Relaxed surfaces of BaSnO (P4/nmm)

Miller indices refer to the conventional cell with roughly a = 4.0 Å, c = 9.1 Å. A slab's termination, or an adsorbate's site, needn't be the most stable one. Unless it was free, the lattice is the bulk crystal's, which may come from another functional.

A (001) slab (4 Ba, 4 O and 4 Sn atoms), relaxed in r2SCAN+rVV10 with the first 5 atoms held:
12
Lattice="3.8788 0 0 0 3.8788 0 0 0 32.1452" pbc="T T F"
O 2.909 2.909 12.142
O 0.97 0.97 14.523
Ba 2.909 2.909 14.728
Sn 0.97 0.97 17.417
Sn 2.909 2.909 18.764
Sn 0.97 0.97 8.407
Sn 2.909 2.909 9.663
Ba 0.97 0.97 12.041
Ba 0.97 0.97 21.482
O 2.909 2.909 21.72
O 0.97 0.97 24.027
Ba 2.909 2.909 24.241

A (102) slab (10 Ba, 10 O and 10 Sn atoms), relaxed in r2SCAN+rVV10 with the first 16 atoms held:
30
Lattice="3.8788 0 0 0 12.2782 0 0 0 30.8336" pbc="T T F"
Sn 0.97 7.286 12.084
Ba 2.909 10.596 12.28
Ba 0.97 1.707 12.541
Sn 2.909 5.017 12.736
O 2.909 0.322 13.914
O 0.97 9.53 13.913
Sn 0.97 4.836 15.091
Ba 2.909 8.145 15.286
Ba 0.97 11.534 15.547
Sn 2.909 2.566 15.743
O 0.97 7.079 16.92
O 2.909 10.15 16.92
Sn 0.97 2.385 18.097
Ba 2.909 5.694 18.293
Ba 0.97 9.084 18.554
Sn 2.909 0.115 18.749
O 0.97 2.276 8.77
Ba 2.909 0.843 8.938
Sn 0.97 10.112 9.158
Ba 0.97 4.38 9.721
Sn 2.909 7.858 9.808
O 0.97 11.65 10.681
O 2.909 3.336 11.333
O 0.97 4.065 19.501
O 2.909 8.029 20.152
Sn 0.97 11.822 21.026
Ba 2.909 3.021 21.113
Sn 2.909 9.567 21.676
Ba 0.97 6.559 21.896
O 2.909 5.125 22.063

A (103) slab (10 Ba, 10 O and 10 Sn atoms), relaxed in r2SCAN+rVV10 with the first 12 atoms held:
30
Lattice="3.8788 0 0 0 15.0327 0 0 0 28.6932" pbc="T T F"
Ba 0.97 0.143 12.358
O 0.97 10.536 12.811
Sn 0.97 5.701 13.026
Sn 2.909 3.347 13.211
O 2.909 13.544 13.426
Ba 2.909 8.905 13.88
Ba 0.97 12.173 14.813
O 0.97 7.533 15.267
Sn 0.97 2.699 15.482
Sn 2.909 0.344 15.667
O 2.909 10.542 15.882
Ba 2.909 5.902 16.336
Sn 0.97 12.271 8.365
Sn 2.909 9.934 8.509
Ba 2.909 0.156 8.693
O 0.97 1.576 8.694
Ba 0.97 3.375 10.121
O 0.97 13.388 10.222
Sn 0.97 8.924 10.606
Sn 2.909 6.608 10.95
O 2.909 1.978 11.478
Ba 2.909 11.928 11.475
O 0.97 3.995 17.235
Ba 0.97 8.962 17.387
Sn 0.97 14.232 17.749
Sn 2.909 11.851 17.81
O 2.909 7.431 18.266
Ba 2.909 2.727 18.611
Ba 0.97 6.068 19.836
O 2.909 4.592 19.975
